Relaxed structures: amorphous Al59Ti24Y17 oxide

A learned potential made each cell by melting and quenching, and DFT then relaxed it at 0 K.

A cell of the glass, with its volume free (Al23O63Ti9Y7), relaxed in r2SCAN+rVV10:
102
Lattice="10.648 0 0 0 10.648 0 0 0 10.648" pbc="T T T"
Al 6.38 3.194 0.115
O 4.605 3.564 0.11
O 8.124 2.419 0.225
O 10.431 1.09 0.293
O 0.204 9.19 0.356
O 0.979 6.383 0.491
Y 5.287 8.836 0.573
O 9.109 7.03 0.659
Al 1.233 4.658 0.769
O 6.828 10.557 0.797
Al 9.619 2.389 1.088
Ti 2.65 7.037 1.334
Ti 3.049 0.994 1.472
O 10.569 3.8 1.547
Al 0.105 10.458 1.498
O 6.855 7.525 1.634
Al 4.117 4.017 1.733
O 2.721 5.094 1.675
O 6.192 2.454 1.853
O 4.503 10.611 1.949
Al 6.093 0.714 2.15
O 4.374 7.224 2.075
O 1.608 0.333 2.234
O 3.3 2.571 2.429
O 1.905 8.224 2.372
O 9.319 9.98 2.396
O 5.501 4.783 2.664
Y 9.158 7.793 2.75
O 9.536 1.863 2.83
Ti 5.856 6.683 2.937
Al 6.709 3.529 3.163
O 8.368 4.054 3.218
Al 10.22 3.462 3.4
Al 8.755 0.434 3.627
O 6.935 0.538 3.698
O 7.639 6.46 3.829
O 1.231 3.533 3.928
O 10.289 5.784 3.919
Al 1.858 8.431 4.098
Al 2.724 2.571 4.244
O 0.121 8.572 4.205
O 5.597 7.887 4.339
O 8.206 8.801 4.562
O 4.175 1.466 4.722
O 6.248 2.894 4.715
Ti 8.813 5.199 4.694
O 3.546 4.067 4.826
O 2.854 7.111 4.776
O 2.799 9.579 5.026
Al 5.883 1.063 5.119
O 9.588 0.365 5.157
Y 1.711 5.238 5.303
O 1.787 1.413 5.376
O 9.694 3.681 5.427
Al 5.12 4.011 5.547
Ti 7.193 7.499 5.493
O 6.013 5.5 5.625
Ti 4.206 8.335 5.625
Ti 9.837 9.061 5.725
Al 3.284 0.45 5.872
O 5.018 10.079 5.925
Al 0.262 1.044 6.151
O 8.411 6.138 6.279
O 0.287 7.441 6.491
O 6.789 1.035 6.659
O 5.878 7.745 6.866
O 8.448 8.462 6.929
O 0.364 10.019 6.872
O 5.275 3.42 7.25
Al 9.61 3.541 7.238
O 2.217 4.229 7.219
O 3.284 8.15 7.231
O 3.391 1.034 7.582
O 10.378 1.973 7.552
Al 9.51 6.873 7.618
Al 6.673 2.413 7.686
O 7.92 3.617 7.707
Y 6.558 9.706 7.737
Y 6.497 5.498 7.791
Al 1.372 8.214 7.793
O 10.327 5.099 7.86
Al 1.338 5.064 8.461
O 4.377 5.561 8.569
O 1.995 6.687 8.607
Y 3.526 3.109 8.734
O 8.227 6.481 8.836
Ti 3.901 7.219 8.794
O 10.395 7.99 8.795
O 1.884 9.602 8.828
Al 3.311 10.573 8.946
O 8.238 10.525 9.013
Y 10.464 10.493 9.082
O 4.836 9.719 9.17
O 6.259 1.945 9.366
O 5.964 7.387 9.687
O 1.678 4.031 9.851
Al 7.518 0.892 10.186
O 3.042 1.092 10.294
O 6.939 4.85 10.529
Ti 7.475 6.546 10.484
Al 10.541 7.593 10.483
O 3.355 7.839 10.504

A cell of the glass, with its volume free (Al22O60Ti9Y6), relaxed in r2SCAN+rVV10:
97
Lattice="10.3804 0 0 0 10.3804 0 0 0 10.3804" pbc="T T T"
O 3.991 3.338 0.014
O 3.073 0.774 0.201
Al 0.014 1.968 0.427
O 1.11 6.174 0.429
O 7.737 7.352 0.48
O 6.473 2.958 0.727
Ti 5.077 4.576 0.838
O 8.821 2.496 0.895
O 3.802 5.77 1.024
O 1.25 9.302 1.137
Al 7.9 4.047 1.286
O 8.569 9.804 1.394
O 5.117 9.872 1.488
Y 2.688 2.638 1.623
O 9.19 5.357 1.584
Ti 3.221 9.816 1.575
Y 6.998 1.08 1.926
O 6.631 5.263 1.931
Al 0.566 5.505 1.938
O 0.593 1.446 1.996
Al 7.742 6.652 2.097
Ti 10.096 10.134 2.347
O 4.689 3.683 2.711
O 1.207 4.032 2.696
O 2.984 0.783 2.896
O 6.558 7.796 2.945
O 3.553 8.546 2.995
O 7.599 3.32 3.125
Al 5.323 9.03 3.082
O 8.816 0.875 3.281
O 0.898 6.509 3.32
Y 9.805 2.778 3.686
O 6.169 0.189 3.755
Ti 6.071 4.071 3.787
O 8.55 6.631 3.767
O 9.935 9.025 3.787
Al 10.102 7.347 4.263
Al 7.052 7.211 4.529
Ti 2.323 0.932 4.667
Y 1.861 4.99 4.697
O 0.597 1.288 4.76
O 6.1 5.745 4.927
Al 3.305 8.246 4.871
O 2.74 2.99 4.966
O 3.448 6.453 5.019
O 5.024 8.774 4.995
O 2.059 9.531 5.033
Al 5.438 0.087 5.337
O 5.758 2.937 5.304
Y 8.753 10.352 5.297
O 10.249 4.294 5.356
O 8.622 2.234 5.729
O 4.003 0.972 5.759
O 7.644 8.27 5.776
O 0.419 7.332 5.871
Al 4.746 6 6.11
Al 4.025 2.756 6.161
O 6.709 0.542 6.496
Al 7.026 2.471 6.525
O 4.34 4.458 6.847
O 3.008 8.219 6.811
Ti 9.571 3.619 6.883
Ti 1.16 8.619 6.925
O 10.11 10.027 6.96
O 7.636 4.09 7.127
O 5.352 7.215 7.311
Al 7.054 7.806 7.346
O 0.827 2.615 7.507
Al 0.173 1.011 8.026
O 3.53 2.403 7.966
O 7.922 6.557 8.12
O 6.242 2.204 8.206
O 10.267 4.838 8.164
Al 4.119 8.343 8.154
Al 6.267 0.338 8.325
O 8.953 2.06 8.336
O 4.597 10.1 8.346
O 1.809 10.35 8.3
Al 7.095 5.089 8.492
O 7.004 9.098 8.48
O 1.014 7.88 8.587
Al 1.278 3.894 8.723
Al 4.116 3.992 8.652
Al 3.27 0.838 8.812
O 2.639 5.036 8.839
O 5.515 4.971 9.249
Ti 7.604 2.451 9.531
Y 9.628 6.429 9.58
O 9.513 8.674 9.641
O 3.476 7.875 9.683
Al 0.859 9.364 9.733
O 0.02 0.607 9.769
O 8.049 4.406 9.808
O 7.131 0.617 9.969
Al 2.724 6.364 10.116
Ti 7.918 9.041 10.202
O 1.142 3.17 10.303

A cell of the glass, with its volume free (Al22O60Ti9Y6), relaxed in r2SCAN+rVV10:
97
Lattice="10.4014 0 0 0 10.4014 0 0 0 10.4014" pbc="T T T"
O 7.255 8.881 0.041
O 4.34 6.14 0.121
Al 5.953 7.399 0.276
Al 6.855 0.18 0.42
O 9.467 4.043 0.386
O 1.84 4.376 0.667
Al 8.685 7.721 0.705
Al 4.951 2.568 0.89
O 8.256 1.029 1.13
Al 10.058 0.359 1.286
O 5.401 0.662 1.344
O 6.515 3.063 1.348
O 10.134 6.637 1.347
Y 3.5 9.765 1.267
O 4.182 4.215 1.458
O 7.364 6.787 1.457
O 9.46 9.066 1.57
O 1.335 9.834 1.564
Ti 0.917 8.064 1.916
O 5.183 7.599 2.016
O 3.573 1.998 2.071
Al 2.532 3.506 2.194
Ti 4.158 5.939 2.274
Al 7.537 2.166 2.394
Y 9.974 4.622 2.423
O 2.565 7.208 2.493
O 0.995 2.971 2.906
O 9.87 0.676 3.072
Al 4.805 1.162 3.177
Ti 6.738 7.139 3.229
O 8.515 3.287 3.347
O 2.822 4.934 3.302
O 4.147 9.957 3.336
O 0.301 8.175 3.634
Al 9.4 9.439 3.571
O 6.533 1.389 3.675
O 5.285 5.705 3.715
O 7.968 8.4 3.696
O 7.945 5.856 3.95
Al 0.494 1.739 4.064
O 0.45 5.656 4.196
Ti 2.079 6.359 4.294
Al 7.87 4.247 4.675
Al 4.176 8.981 4.731
O 1.741 0.812 4.782
O 4.397 1.873 4.815
O 5.672 8.105 4.886
O 2.631 8.152 4.875
O 6.317 3.703 5.252
Y 9.425 7.032 5.263
Al 6.15 1.93 5.408
O 9.534 9.624 5.402
O 9.973 2.15 5.519
Al 5.026 5.006 5.504
O 3.367 5.857 5.618
Al 3.075 1.173 5.741
O 8.876 4.614 6.066
O 3.749 9.971 6.146
O 7.674 1.286 6.229
Al 6.395 7.673 6.428
O 1.411 4.091 6.463
O 6.058 5.974 6.53
O 0.872 7.211 6.536
Ti 1.875 8.64 6.524
Ti 9.417 0.564 6.56
Al 10.223 3.543 6.72
O 4.261 4.094 6.989
Al 2.717 4.979 7.003
O 8.115 7.425 6.962
O 5.519 1.659 7.183
O 2.866 1.687 7.496
O 0.929 10.044 7.501
O 6.224 8.903 7.64
O 3.125 8.122 7.788
O 10.383 2.083 7.912
Al 4.297 2.67 7.929
Al 7.146 1.206 7.983
Y 7.61 5.252 7.977
O 8.481 10.266 8.136
Y 4.513 10.026 8.244
O 9.811 4.419 8.374
Al 7.811 8.405 8.563
Ti 1.399 0.914 8.71
O 7.762 2.79 8.671
O 2.621 5.497 8.741
O 6.684 6.745 9.192
O 6.145 0.704 9.34
Ti 3.26 7.322 9.435
O 9.21 7.459 9.419
Ti 9.398 2.816 9.483
O 4.241 3.084 9.643
O 2.778 0.269 9.675
Y 0.386 5.809 9.753
O 4.55 8.562 10.045
O 0.169 1.293 10.23
Al 3.407 4.6 10.21
O 1.818 7.646 10.368

A cell of the glass, with its volume free (Al23O63Ti9Y7), relaxed in r2SCAN+rVV10:
102
Lattice="10.5292 0 0 0 10.5292 0 0 0 10.5292" pbc="T T T"
O 6.726 2.12 0.239
Y 3.103 10.246 0.543
O 10.387 5.498 0.869
O 5.594 6.589 0.899
O 0.75 0.344 1.012
O 0.49 3.012 0.953
O 8.67 0.576 1.076
Y 8.458 3.764 1.167
O 9.753 8.109 1.219
O 3.278 5.397 1.293
O 7.907 6.124 1.317
O 3.449 8.094 1.302
Al 5.08 4.765 1.427
O 4.349 3.097 1.515
Ti 1.528 4.787 1.559
O 5.363 0.268 1.691
Ti 5.757 2.157 1.867
O 6.789 8.7 1.946
Al 1.21 1.855 2.087
O 2.722 0.981 2.331
O 6.621 3.853 2.329
Ti 9.516 6.525 2.311
Al 6.578 6.949 2.346
Al 3.315 6.808 2.499
Y 9.876 9.912 2.613
O 1.407 6.433 2.671
O 1.877 3.537 2.902
O 9.339 4.793 3.075
O 5.019 5.96 3.079
Ti 6.301 9.96 3.222
O 0.137 1.44 3.456
O 6.261 1.411 3.677
Al 2.43 0.243 3.839
O 7.608 6.59 3.808
O 1.278 9.453 3.764
O 9.837 7.736 3.861
O 8.079 9.858 3.907
Al 1.228 7.696 4.019
O 3.156 7.544 4.134
Al 8.099 4.799 4.424
O 6.024 8.538 4.38
O 3.94 10.102 4.461
O 8.454 2.975 4.612
Al 2.339 3.415 4.614
Al 7.955 8.194 4.617
Al 10.086 2.381 4.797
Al 5.086 5.398 4.793
O 2.714 1.696 4.923
O 6.406 4.306 5.037
O 3.443 4.729 5.125
Ti 6.733 2.324 5.183
Al 4.418 8.534 5.241
O 0.775 3.593 5.408
O 1.171 6.686 5.487
Al 3.953 0.709 5.863
O 4.905 6.789 5.902
O 8.75 5.268 6.018
Ti 2.888 6.458 6.112
O 7.484 1.042 6.207
O 5.149 1.923 6.235
O 10.153 1.67 6.426
O 8.246 8.309 6.353
O 3.09 8.314 6.584
O 5.173 9.828 6.586
Y 10.013 6.977 6.804
O 0.409 9.108 6.97
Al 0.459 3.063 7.112
Y 9.15 10.421 7.275
O 2.925 0.578 7.351
Al 6.105 0.675 7.355
Ti 8.197 4.561 7.718
O 2.472 5.89 7.72
Ti 2.065 9.432 7.675
Y 6.232 8.155 7.79
O 10.234 4.46 7.933
O 1.981 3.011 7.991
O 7.097 3.189 7.977
O 7.256 6.067 8.015
O 7.187 10.178 8.317
Al 3.517 1.889 8.49
Al 2.825 4.515 8.654
O 5.22 1.336 8.789
O 4.255 3.579 8.767
O 10.191 6.954 9.018
O 5.122 6.744 9.087
O 10.31 1.828 9.198
Al 5.895 2.985 9.332
O 2.131 9.114 9.358
O 9.591 9.739 9.389
Al 10.364 5.3 9.584
O 8.579 4.786 9.696
Al 1.207 2.636 9.833
O 7.596 7.923 9.81
O 1.564 4.522 9.935
Ti 6.894 6.1 9.938
O 4.937 9.255 9.897
O 2.643 1.634 10.007
Al 9.369 8.138 10.028
Al 9.964 0.574 10.399
O 6.054 4.475 10.379
Al 4.531 7.672 10.475
Y 6.817 10.219 10.514

A cell of the glass, with its volume free (Al22O62Ti10Y6), relaxed in r2SCAN+rVV10:
100
Lattice="10.5483 0 0 0 10.5483 0 0 0 10.5483" pbc="T T T"
O 1.131 1.037 0.11
Y 9.757 2.67 0.539
Y 9.564 7.657 0.498
O 7.869 1.345 0.605
O 3.03 5.169 0.579
O 7.793 9.37 0.613
O 5.656 7.694 0.688
Al 1.836 6.461 0.754
O 5.341 2.354 1.21
Al 2.238 1.844 1.279
O 0.277 5.921 1.314
Ti 4.337 4.044 1.422
Al 4.892 0.65 1.524
O 1.124 9.182 1.541
Al 7.861 0.034 1.919
O 3.182 0.417 1.859
O 2.972 7.355 1.876
Ti 4.85 7.24 2.207
O 0.817 2.373 2.331
O 5.005 5.383 2.349
O 9.559 0.26 2.386
O 3.15 3.05 2.445
O 8.803 3.667 2.414
O 8.678 7.214 2.375
O 6.203 0.13 2.568
Ti 2.423 9.099 2.745
Y 9.783 5.514 3.189
O 4.384 8.861 3.188
Ti 0.147 0.898 3.709
O 6.036 2.841 3.66
Al 1.886 3.319 3.655
O 6.264 7.166 3.708
Ti 7.817 3.056 3.808
Al 7.95 7.718 3.833
O 1.306 4.966 3.864
O 1.656 10.299 3.98
O 1.45 7.824 4.127
O 7.613 9.445 4.084
Al 5.7 9.75 4.085
O 8.789 1.567 4.39
O 4.677 0.567 4.785
O 1.095 2.203 4.784
Al 4.863 2.36 4.846
Al 1.987 6.289 4.791
O 9.108 6.943 4.9
O 8.058 4.348 5.006
O 3.713 6.332 5.012
O 3.319 3.322 5.111
Al 8.505 0.007 5.166
Al 5.346 6.942 5.182
O 10.188 10.165 5.228
Al 1.116 9.094 5.408
O 5.484 8.673 5.691
O 5.663 5.39 6.013
O 2.744 8.986 6.224
Al 3.841 10.343 6.2
Al 2.061 2.495 6.312
O 5.748 2.787 6.318
O 7.356 0.206 6.402
Al 7.034 4.127 6.489
Ti 3.864 4.936 6.52
O 1.878 5.599 6.485
Al 9.436 7.242 6.599
O 0.425 8.085 6.756
O 2.745 1.02 6.862
O 7.959 8.1 7.008
O 0.572 3.1 7.098
O 8.06 2.674 7.186
Al 6.571 1.509 7.326
Ti 6.575 9.155 7.346
O 5.109 0.13 7.414
O 3.181 3.478 7.645
O 9.763 5.805 7.56
Al 0.651 4.785 7.745
Al 9.627 2.575 7.942
O 7.214 5.032 7.971
Y 2.215 7.663 8.036
O 4.074 5.829 8.151
O 5.646 8.216 8.697
Y 3.738 0.988 8.941
O 5.929 2.046 8.902
O 7.213 10.128 8.877
Al 8.682 5.111 8.959
O 2.508 9.699 9.037
O 10.029 3.933 9.103
O 1.709 5.298 9.053
O 9.454 1.391 9.153
Ti 3.226 4.355 9.367
Y 6.076 6.189 9.409
Al 8.593 0.031 9.827
O 8.235 6.567 9.833
O 10.003 9.486 9.771
O 1.332 7.656 10.079
O 5.17 4.307 10.195
Al 6.199 9.18 10.173
O 7.894 3.94 10.319
Ti 1.171 9.779 10.287
O 3.03 2.706 10.353
Ti 6.563 2.755 10.388
O 5.026 10.424 10.525

A cell of the glass, with its volume free (Al23O63Ti9Y7), relaxed in r2SCAN+rVV10:
102
Lattice="10.5283 0 0 0 10.5283 0 0 0 10.5283" pbc="T T T"
O 9.697 6.703 0.034
O 9.748 1.903 0.134
O 7.253 7.472 0.262
Al 5.526 0.998 0.411
Y 1.739 1.622 0.438
Al 9.893 8.365 0.504
Al 0.297 4.934 0.564
O 1.079 8.483 0.81
O 6.578 4.711 0.896
Al 7.978 5.966 0.961
O 1.285 3.59 1.076
O 9.162 4.583 1.099
Ti 9.304 0.588 1.18
Al 2.158 7.16 1.165
O 6.106 10.076 1.302
O 8.824 9.207 1.648
O 4.133 4.639 1.731
O 2.942 10.518 1.7
Al 4.347 9.179 1.774
O 0.405 0.337 1.852
O 5.589 2.031 1.865
O 1.169 5.889 1.862
Al 7.093 8.299 1.932
O 5.42 7.762 2.144
Al 5.683 3.772 2.171
O 2.962 8.072 2.433
Al 1.521 9.42 2.402
O 8.194 1.305 2.515
O 8.188 6.869 2.504
O 2.653 2.329 2.789
Ti 1.994 3.977 2.819
Al 6.407 0.339 3
O 0.236 8.413 3.245
Al 3.34 0.834 3.369
Y 10.056 6.21 3.427
O 4.72 10.226 3.356
O 7.319 9.313 3.546
Y 4.621 6.33 3.556
Al 9.12 9.026 3.567
O 6.073 4.416 3.7
O 0.41 4.024 3.757
O 2.022 10.284 4.118
O 2.907 4.852 4.243
Al 8.5 1.514 4.282
O 9.535 0.055 4.432
O 6.776 1.312 4.557
O 8.758 5.096 4.906
O 6.299 6.762 4.876
Al 7.014 5.166 4.972
O 3.953 1.484 5.054
O 9.135 8 5.107
Al 10.081 4.015 5.313
O 3.493 7.127 5.318
O 0.708 6.203 5.399
Ti 0.571 10.505 5.404
O 9.264 2.469 5.489
Al 2.408 5.816 5.635
Y 3.53 9.185 5.627
Al 5.537 1.056 5.773
O 1.2 1.628 5.852
Y 7.107 8.463 5.917
O 5.505 9.856 5.874
Al 10.483 7.577 6.138
O 1.118 8.919 6.226
Al 2.847 1.724 6.393
O 6.48 4.531 6.537
O 0.399 3.936 6.864
O 10.262 0.179 7.246
O 3.146 0.218 7.278
O 5.742 1.701 7.423
Ti 10.27 2.151 7.418
O 3.243 3.072 7.368
O 2.554 5.63 7.446
O 7.005 7.064 7.638
O 10.052 7.486 7.835
O 4.229 8.421 7.866
O 7.28 9.839 7.916
O 8.574 2.162 8.139
Ti 6.597 5.347 8.064
Al 7.215 1.001 8.245
Al 1.792 4.038 8.246
Ti 0.359 9.426 8.464
Al 4.532 2.635 8.553
Ti 3.269 6.964 8.556
O 0.985 2.423 8.701
O 1.957 8.266 8.702
O 8.315 5.078 8.865
Al 9.772 6.101 8.875
O 5.054 6.213 9.037
Ti 3.251 9.861 8.957
O 5.753 3.796 9.198
Y 6.207 8.416 9.199
O 0.618 5.048 9.319
O 1.578 10.507 9.414
O 3.261 3.84 9.642
O 4.17 1.246 9.758
O 9.658 9.571 9.766
O 6.952 1.281 9.98
Y 8.045 3.244 10.163
Ti 4.47 4.926 10.398
O 3.081 6.411 10.398
O 4.256 9.116 10.351
